Relaxed structures from a DFT study of AlMe2(OiPr) adsorbed on hydroxylated bixbyite Y2O3(111), with 3.1 bridging OH per nm²

They can include metastable forms and reference structures, such as a clean host or a free molecule. Learned potentials proposed many of the starting structures, and made any amorphous part.

A slab (AlC5H25O79Y48), relaxed in r2SCAN+rVV10 with the first 49 atoms held:
158
Lattice="14.9658 0 0 -7.4829 12.9608 0 0 0 35" pbc="T T F"
H -1.825 3.313 5.002
H 5.525 9.718 5.001
H -3.696 12.884 5
H 0.259 6.599 5.153
H -1.896 9.438 5.152
H 1.629 9.884 5.155
O -1.912 3.443 5.949
O 5.454 9.578 5.948
O -3.539 12.895 5.947
O 0.044 6.606 6.089
O -1.782 9.615 6.089
O 1.737 9.692 6.09
O 3.625 6.319 6.573
O -3.821 6.657 6.573
O 0.195 12.936 6.573
O 10.947 0.073 6.771
O 9.253 3.142 6.771
O 2.075 3.438 6.77
O 5.58 3.372 6.772
O 7.615 6.438 6.772
O 9.425 9.44 6.77
Y -1.958 5.545 7.085
Y 3.656 8.487 7.086
Y -1.699 11.879 7.085
Y 3.739 2.058 7.239
Y 7.326 2.067 7.162
Y 11.31 2.204 7.24
Y 9.509 5.306 7.162
Y 5.612 5.577 7.162
Y 7.397 8.688 7.24
Y 1.765 5.472 7.426
Y -0.001 8.637 7.362
Y -3.624 8.691 7.426
Y 1.857 11.748 7.427
Y 0.221 2.395 7.503
Y -5.519 11.567 7.505
Y 5.295 11.95 7.504
O 1.839 0.818 7.775
O 13.335 1.179 7.775
O 7.274 10.954 7.776
O 5.481 0.798 8.087
O 11.531 4.343 8.086
O -0.264 4.528 8.118
O 5.435 7.81 8.087
O 3.69 10.464 8.118
O -3.429 10.92 8.118
O -1.657 7.545 8.301
O 1.773 7.75 8.301
O -0.12 10.617 8.302
O 7.566 2.313 9.307
O 5.695 5.24 9.307
O 9.168 5.389 9.303
O 11.026 1.927 9.475
O 3.639 2.441 9.48
O 7.776 8.581 9.474
O 2.042 5.159 9.644
O -4.038 8.61 9.644
O 1.983 12.156 9.642
O 0.234 2.143 9.735
O -5.724 11.678 9.74
O 5.501 12.082 9.732
Y 2.1 0.941 10.103
Y 13.094 1.343 10.108
Y 7.251 10.663 10.111
Y 5.615 1.35 10.189
Y 10.994 4.194 10.188
Y 5.834 7.422 10.188
Y 0.006 4.321 10.323
Y -3.723 10.774 10.34
Y 3.727 10.798 10.324
Y 7.479 4.322 10.358
Y 9.131 1.225 10.475
Y 3.966 4.447 10.49
Y 1.869 7.303 10.541
Y 9.341 7.292 10.475
Y -2.104 7.675 10.534
Y 0.217 10.943 10.538
O -0.227 6.479 10.916
O 1.959 9.53 10.92
O -1.734 9.882 10.904
O 4.032 0.019 11.026
O 12.933 3.471 11.004
O 5.485 9.46 11.002
O 7.177 0.08 11.214
O 11.31 6.188 11.181
O 3.937 6.705 11.188
O 5.779 3.235 11.392
O 9.274 3.393 11.385
O 7.38 6.327 11.386
O 13.189 0.87 12.342
O 7.619 10.987 12.337
O 1.659 1.094 12.356
O 0.279 4.112 12.529
O 3.77 11.139 12.522
O 9.544 0.839 12.576
O 3.432 4.288 12.594
O 9.458 7.839 12.556
O -3.982 10.667 12.58
O 1.632 7.47 12.846
O 0.184 10.709 12.843
O -1.842 7.791 12.863
Y -1.759 3.158 13.214
Y -0.203 6.228 13.157
Y 2.168 9.677 13.174
Y -1.916 9.942 13.197
Y 5.621 9.858 13.208
Y -3.934 12.916 13.196
Y 7.476 12.951 13.291
Y 3.644 6.444 13.422
Y -3.764 6.574 13.435
Y 0.174 12.944 13.42
Y 9.365 3.071 13.538
Y 5.45 3.34 13.54
Y 7.634 6.58 13.538
Y 11.341 0.149 13.563
Y 1.95 3.089 13.582
Y 9.182 9.708 13.577
O 7.357 2.2 13.906
O -2.07 5.194 13.869
O 9.377 5.262 13.907
O 5.699 5.505 13.918
O 4 8.581 13.867
O 3.819 1.956 14.084
O 11.355 2.316 14.086
O 7.269 8.676 14.073
O -1.973 12.195 14.096
O -5.726 11.988 14.528
O -0.048 2.036 14.556
O 5.744 11.904 14.554
O 1.852 5.226 14.692
O -4.102 8.564 14.715
O 2.087 11.965 14.651
H 0.62 8.358 15.085
H -0.267 2.031 15.492
H -3.608 8.813 15.5
H 5.848 11.698 15.487
H -5.508 12.124 15.456
H 1.759 5.362 15.639
O -1.47 10.015 15.559
H 1.916 11.962 15.597
H -1.626 7.35 15.847
H 1.157 9.907 15.798
Al -1.829 11.793 15.823
C 0.652 8.959 16.004
H 7.738 0.524 16.122
C -0.764 9.223 16.501
H 1.245 8.406 16.736
H -4.226 11.156 16.663
C -0.286 12.717 16.69
H -3.996 12.923 16.724
C -1.499 7.921 16.773
C -3.503 11.953 16.873
H 0.464 12.035 17.111
H -2.489 8.11 17.193
H -0.688 9.78 17.448
H 6.788 0.306 17.547
H -0.947 7.303 17.483
H -3.294 11.891 17.948

A slab (AlC5H25O79Y48), relaxed in r2SCAN+rVV10 with the first 49 atoms held:
158
Lattice="14.9658 0 0 -7.4829 12.9608 0 0 0 35" pbc="T T F"
H -1.825 3.313 5.002
H 5.525 9.718 5.001
H -3.696 12.884 5
H 0.259 6.599 5.153
H -1.896 9.438 5.152
H 1.629 9.884 5.155
O -1.912 3.443 5.949
O 5.454 9.578 5.948
O -3.539 12.895 5.947
O 0.044 6.606 6.089
O -1.782 9.615 6.089
O 1.737 9.692 6.09
O 3.625 6.319 6.573
O -3.821 6.657 6.573
O 0.195 12.936 6.573
O 10.947 0.073 6.771
O 9.253 3.142 6.771
O 2.075 3.438 6.77
O 5.58 3.372 6.772
O 7.615 6.438 6.772
O 9.425 9.44 6.77
Y -1.958 5.545 7.085
Y 3.656 8.487 7.086
Y -1.699 11.879 7.085
Y 3.739 2.058 7.239
Y 7.326 2.067 7.162
Y 11.31 2.204 7.24
Y 9.509 5.306 7.162
Y 5.612 5.577 7.162
Y 7.397 8.688 7.24
Y 1.765 5.472 7.426
Y -0.001 8.637 7.362
Y -3.624 8.691 7.426
Y 1.857 11.748 7.427
Y 0.221 2.395 7.503
Y -5.519 11.567 7.505
Y 5.295 11.95 7.504
O 1.839 0.818 7.775
O 13.335 1.179 7.775
O 7.274 10.954 7.776
O 5.481 0.798 8.087
O 11.531 4.343 8.086
O -0.264 4.528 8.118
O 5.435 7.81 8.087
O 3.69 10.464 8.118
O -3.429 10.92 8.118
O -1.657 7.545 8.301
O 1.773 7.75 8.301
O -0.12 10.617 8.302
O 7.567 2.324 9.303
O 5.701 5.247 9.309
O 9.175 5.403 9.307
O 11.027 1.931 9.473
O 3.639 2.445 9.476
O 7.778 8.584 9.48
O 2.055 5.159 9.641
O -4.033 8.608 9.646
O 1.995 12.15 9.644
O 0.23 2.147 9.731
O -5.74 11.681 9.737
O 5.495 12.073 9.739
Y 2.101 0.944 10.11
Y 13.092 1.343 10.11
Y 7.25 10.666 10.102
Y 5.618 1.341 10.188
Y 10.995 4.193 10.187
Y 5.845 7.418 10.19
Y 0.006 4.324 10.319
Y -3.737 10.789 10.327
Y 3.711 10.795 10.34
Y 7.486 4.319 10.359
Y 9.129 1.222 10.475
Y 3.977 4.436 10.479
Y 1.885 7.299 10.535
Y 9.354 7.298 10.489
Y -2.089 7.687 10.544
Y 0.218 10.944 10.534
O -0.207 6.488 10.917
O 1.947 9.518 10.902
O -1.752 9.909 10.92
O 4.024 0.021 11.007
O 12.933 3.473 11
O 5.486 9.456 11.026
O 7.188 0.073 11.178
O 11.324 6.194 11.189
O 3.961 6.701 11.215
O 5.782 3.231 11.388
O 9.274 3.402 11.386
O 7.396 6.335 11.391
O 13.187 0.862 12.337
O 1.645 1.104 12.346
O 7.604 10.974 12.354
O 0.278 4.106 12.513
O -4.049 10.656 12.536
O 9.543 0.846 12.559
O 3.431 4.275 12.585
O 9.483 7.839 12.591
O 3.747 11.073 12.582
O 1.692 7.453 12.841
O 0.197 10.671 12.846
O -1.818 7.802 12.855
Y -1.758 3.153 13.205
Y -0.178 6.222 13.164
Y 2.086 9.648 13.198
Y 5.674 9.907 13.193
Y -1.97 10.015 13.169
Y -3.863 12.899 13.217
Y -0.003 0.006 13.29
Y 3.633 6.338 13.418
Y -3.721 6.578 13.423
Y 0.094 12.934 13.431
Y 9.366 3.057 13.539
Y 5.459 3.314 13.541
Y 7.651 6.568 13.539
Y 11.299 0.149 13.581
Y 1.936 3.06 13.57
Y 9.19 9.722 13.582
O 7.352 2.21 13.907
O -2.049 5.196 13.865
O 9.402 5.269 13.918
O 5.708 5.489 13.902
O -1.944 12.154 13.873
O 3.809 1.967 14.091
O 11.361 2.321 14.076
O 4.07 8.564 14.079
O 7.27 8.672 14.083
O 5.762 11.926 14.527
O -0.048 2.029 14.556
O 1.772 5.202 14.63
O -5.694 11.98 14.556
O -3.896 8.724 14.696
O 1.975 12.218 14.724
H -0.597 8.609 15.123
H -0.284 2.039 15.488
H 1.968 11.654 15.503
H 5.779 11.664 15.453
H -5.59 12.172 15.492
H 1.821 5.396 15.571
H -3.725 8.738 15.641
O 1.965 9.226 15.579
H -0.503 10.34 15.585
Al 3.684 8.628 15.813
C -0.422 9.309 15.951
H 4.06 5.959 16.079
C 0.953 9.077 16.561
H 5.813 9.909 16.564
C 3.701 6.819 16.66
H -1.206 9.146 16.693
H 4.395 10.981 16.736
C 4.751 9.949 16.842
H 0.982 8.042 16.937
H 2.748 6.523 17.115
H 1.125 11.058 17.415
H 4.414 6.882 17.49
C 1.19 10.014 17.737
H 4.722 9.729 17.915
H 2.179 9.852 18.169
H 0.444 9.856 18.518

A slab (AlC5H25O79Y48), relaxed in r2SCAN+rVV10 with the first 49 atoms held:
158
Lattice="14.9658 0 0 -7.4829 12.9608 0 0 0 35" pbc="T T F"
H -1.825 3.313 5.002
H 5.525 9.718 5.001
H -3.696 12.884 5
H 0.259 6.599 5.153
H -1.896 9.438 5.152
H 1.629 9.884 5.155
O -1.912 3.443 5.949
O 5.454 9.578 5.948
O -3.539 12.895 5.947
O 0.044 6.606 6.089
O -1.782 9.615 6.089
O 1.737 9.692 6.09
O 3.625 6.319 6.573
O -3.821 6.657 6.573
O 0.195 12.936 6.573
O 10.947 0.073 6.771
O 9.253 3.142 6.771
O 2.075 3.438 6.77
O 5.58 3.372 6.772
O 7.615 6.438 6.772
O 9.425 9.44 6.77
Y -1.958 5.545 7.085
Y 3.656 8.487 7.086
Y -1.699 11.879 7.085
Y 3.739 2.058 7.239
Y 7.326 2.067 7.162
Y 11.31 2.204 7.24
Y 9.509 5.306 7.162
Y 5.612 5.577 7.162
Y 7.397 8.688 7.24
Y 1.765 5.472 7.426
Y -0.001 8.637 7.362
Y -3.624 8.691 7.426
Y 1.857 11.748 7.427
Y 0.221 2.395 7.503
Y -5.519 11.567 7.505
Y 5.295 11.95 7.504
O 1.839 0.818 7.775
O 13.335 1.179 7.775
O 7.274 10.954 7.776
O 5.481 0.798 8.087
O 11.531 4.343 8.086
O -0.264 4.528 8.118
O 5.435 7.81 8.087
O 3.69 10.464 8.118
O -3.429 10.92 8.118
O -1.657 7.545 8.301
O 1.773 7.75 8.301
O -0.12 10.617 8.302
O 7.567 2.323 9.303
O 5.703 5.247 9.309
O 9.175 5.404 9.307
O 11.027 1.931 9.473
O 3.64 2.443 9.476
O 7.778 8.584 9.482
O 2.056 5.157 9.64
O -4.033 8.608 9.646
O 1.994 12.15 9.644
O 0.231 2.149 9.731
O -5.741 11.681 9.737
O 5.495 12.073 9.739
Y 2.101 0.945 10.11
Y 13.093 1.344 10.11
Y 7.249 10.666 10.105
Y 5.619 1.338 10.189
Y 10.995 4.193 10.187
Y 5.845 7.418 10.19
Y 0.006 4.326 10.321
Y -3.74 10.79 10.325
Y 3.712 10.797 10.338
Y 7.487 4.319 10.359
Y 9.128 1.221 10.476
Y 3.979 4.434 10.478
Y 1.886 7.292 10.531
Y 9.354 7.298 10.491
Y -2.088 7.686 10.544
Y 0.218 10.944 10.534
O -0.207 6.489 10.918
O 1.944 9.516 10.888
O -1.753 9.914 10.922
O 4.023 0.021 11.007
O 12.934 3.474 10.999
O 5.483 9.455 11.029
O 7.187 0.068 11.182
O 11.325 6.194 11.189
O 3.965 6.698 11.214
O 5.783 3.23 11.386
O 9.274 3.402 11.386
O 7.396 6.334 11.392
O 13.19 0.865 12.336
O 1.643 1.102 12.345
O 7.602 10.972 12.357
O 0.279 4.111 12.515
O -4.055 10.657 12.532
O 9.543 0.846 12.556
O 3.434 4.272 12.582
O 9.484 7.84 12.593
O 3.745 11.076 12.582
O 1.701 7.442 12.831
O -1.82 7.806 12.852
O 0.198 10.659 12.872
Y -1.755 3.157 13.204
Y -0.175 6.227 13.174
Y 2.097 9.633 13.174
Y 5.671 9.905 13.199
Y -1.979 10.018 13.163
Y -3.866 12.9 13.216
Y -0.004 0.006 13.291
Y 3.638 6.334 13.419
Y -3.719 6.578 13.423
Y 0.094 12.933 13.443
Y 9.364 3.056 13.539
Y 5.459 3.312 13.54
Y 7.651 6.566 13.54
Y 11.298 0.157 13.581
Y 1.937 3.06 13.568
Y 9.187 9.723 13.582
O 7.35 2.209 13.906
O -2.047 5.199 13.866
O 9.403 5.269 13.919
O 5.71 5.486 13.905
O -1.948 12.152 13.872
O 3.809 1.966 14.09
O 11.363 2.328 14.07
O 4.064 8.559 14.089
O 7.27 8.671 14.084
O 5.761 11.924 14.529
O -0.047 2.029 14.556
O 1.783 5.193 14.63
O -5.695 11.98 14.557
O -3.885 8.736 14.694
O 1.976 12.297 14.757
H -0.473 8.257 15.058
H -0.282 2.042 15.488
O 1.956 9.286 15.518
H 1.984 11.75 15.547
H 5.778 11.665 15.456
H -5.59 12.172 15.492
H 1.843 5.383 15.57
H -3.726 8.744 15.642
Al 3.641 8.644 15.819
H 4.06 5.985 16.11
C -0.137 8.252 16.103
H 0.301 10.342 16.076
H 0.357 7.298 16.308
C 0.822 9.411 16.355
H 5.77 9.901 16.625
C 3.643 6.834 16.668
H -1.028 8.322 16.732
H 4.368 11.001 16.712
C 4.698 9.964 16.857
H 2.668 6.519 17.057
H 4.296 6.912 17.546
C 1.22 9.506 17.819
H 4.617 9.771 17.933
H 1.908 10.338 17.976
H 1.716 8.587 18.142
H 0.344 9.661 18.451

A slab (AlC5H25O79Y48), relaxed in r2SCAN+rVV10 with the first 49 atoms held:
158
Lattice="14.9658 0 0 -7.4829 12.9608 0 0 0 35" pbc="T T F"
H -1.825 3.313 5.002
H 5.525 9.718 5.001
H -3.696 12.884 5
H 0.259 6.599 5.153
H -1.896 9.438 5.152
H 1.629 9.884 5.155
O -1.912 3.443 5.949
O 5.454 9.578 5.948
O -3.539 12.895 5.947
O 0.044 6.606 6.089
O -1.782 9.615 6.089
O 1.737 9.692 6.09
O 3.625 6.319 6.573
O -3.821 6.657 6.573
O 0.195 12.936 6.573
O 10.947 0.073 6.771
O 9.253 3.142 6.771
O 2.075 3.438 6.77
O 5.58 3.372 6.772
O 7.615 6.438 6.772
O 9.425 9.44 6.77
Y -1.958 5.545 7.085
Y 3.656 8.487 7.086
Y -1.699 11.879 7.085
Y 3.739 2.058 7.239
Y 7.326 2.067 7.162
Y 11.31 2.204 7.24
Y 9.509 5.306 7.162
Y 5.612 5.577 7.162
Y 7.397 8.688 7.24
Y 1.765 5.472 7.426
Y -0.001 8.637 7.362
Y -3.624 8.691 7.426
Y 1.857 11.748 7.427
Y 0.221 2.395 7.503
Y -5.519 11.567 7.505
Y 5.295 11.95 7.504
O 1.839 0.818 7.775
O 13.335 1.179 7.775
O 7.274 10.954 7.776
O 5.481 0.798 8.087
O 11.531 4.343 8.086
O -0.264 4.528 8.118
O 5.435 7.81 8.087
O 3.69 10.464 8.118
O -3.429 10.92 8.118
O -1.657 7.545 8.301
O 1.773 7.75 8.301
O -0.12 10.617 8.302
O 7.574 2.307 9.311
O 5.699 5.242 9.306
O 9.17 5.387 9.304
O 11.024 1.922 9.481
O 3.636 2.441 9.478
O 7.78 8.579 9.473
O 2.039 5.163 9.644
O -4.038 8.604 9.641
O 1.984 12.158 9.646
O 0.232 2.145 9.735
O -5.728 11.679 9.735
O 5.505 12.081 9.73
Y 2.099 0.943 10.1
Y 13.093 1.34 10.111
Y 7.252 10.662 10.11
Y 5.62 1.344 10.192
Y 10.995 4.186 10.186
Y 5.836 7.42 10.188
Y 0.007 4.322 10.326
Y -3.735 10.774 10.327
Y 3.731 10.796 10.319
Y 7.481 4.316 10.358
Y 9.126 1.217 10.501
Y 3.965 4.448 10.483
Y 1.867 7.31 10.547
Y 9.342 7.289 10.476
Y -2.107 7.667 10.529
Y 0.218 10.954 10.547
O -0.226 6.482 10.922
O 1.961 9.538 10.924
O -1.742 9.884 10.907
O 4.028 0.014 11.016
O 12.934 3.467 11.009
O 5.494 9.457 10.998
O 7.176 0.08 11.223
O 11.312 6.182 11.181
O 3.934 6.709 11.186
O 5.774 3.238 11.378
O 9.28 3.39 11.39
O 7.385 6.325 11.388
O 13.194 0.864 12.35
O 7.628 10.984 12.341
O 1.655 1.09 12.353
O 0.281 4.116 12.533
O 3.801 11.145 12.504
O 9.541 0.83 12.615
O 3.432 4.29 12.586
O 9.471 7.838 12.561
O -4.007 10.649 12.55
O 1.627 7.481 12.866
O -1.853 7.789 12.857
O 0.168 10.696 12.854
Y -1.936 9.947 13.15
Y -1.754 3.152 13.218
Y -0.204 6.236 13.163
Y 2.185 9.701 13.178
Y 5.63 9.856 13.203
Y -3.937 12.909 13.181
Y 7.48 12.949 13.297
Y 3.642 6.446 13.422
Y -3.758 6.567 13.431
Y 9.376 3.074 13.541
Y 5.451 3.346 13.523
Y 7.636 6.575 13.54
Y 0.187 12.941 13.49
Y 11.35 0.13 13.582
Y 1.956 3.089 13.579
Y 9.179 9.709 13.572
O 7.364 2.239 13.873
O -2.071 5.189 13.867
O 9.385 5.267 13.922
O 5.7 5.509 13.916
O 4.012 8.581 13.855
O 3.829 1.946 14.068
O 11.366 2.303 14.102
O 7.278 8.671 14.08
O -2.023 12.107 14.056
O -5.702 11.98 14.545
O -0.038 2.031 14.56
O 2.171 11.803 14.616
O 5.762 11.895 14.56
O 1.877 5.21 14.697
O -4.048 8.606 14.728
H -0.259 2.034 15.496
H -0.091 9.775 15.512
H 5.845 11.678 15.493
H 1.785 11.775 15.497
H -5.498 12.155 15.47
H 1.782 5.351 15.643
H -1.689 9.026 15.633
H -3.813 8.694 15.654
Al -1.729 11.812 15.783
O -0.228 12.778 15.881
C -1.092 9.893 15.951
H 6.762 2.365 16.353
H 8.797 0.996 16.494
H 3.774 0.26 16.666
C 7.849 0.604 16.9
H -4.022 11.487 16.909
H -0.954 9.731 17.027
C -3.25 12.268 16.958
C 6.962 1.786 17.256
H 6.015 1.437 17.673
H 1.318 11.855 17.836
H 7.449 2.432 17.991
H -2.987 12.357 18.017
C 0.684 12.702 18.112
H -0.24 12.307 18.543
H 8.682 0.319 18.882

The free adsorbate (AlC5H13O), relaxed in r2SCAN+rVV10:
20
AlC5H13O
Al -0.712 1.27 0.144
C -2.418 2.011 -0.411
H -2.291 2.935 -0.982
H -3.038 2.273 0.452
H -2.987 1.314 -1.028
C 0.628 2.219 1.193
H 1.055 1.593 1.981
H 0.228 3.119 1.666
H 1.469 2.537 0.567
C 1.28 -1.604 -1.476
C 0.715 -1.18 -0.132
C 0.266 -2.373 0.695
O -0.391 -0.323 -0.346
H 2.14 -2.265 -1.348
H 1.596 -0.733 -2.052
H 0.515 -2.133 -2.048
H 1.501 -0.644 0.425
H -0.131 -2.047 1.657
H -0.522 -2.913 0.165
H 1.097 -3.058 0.878
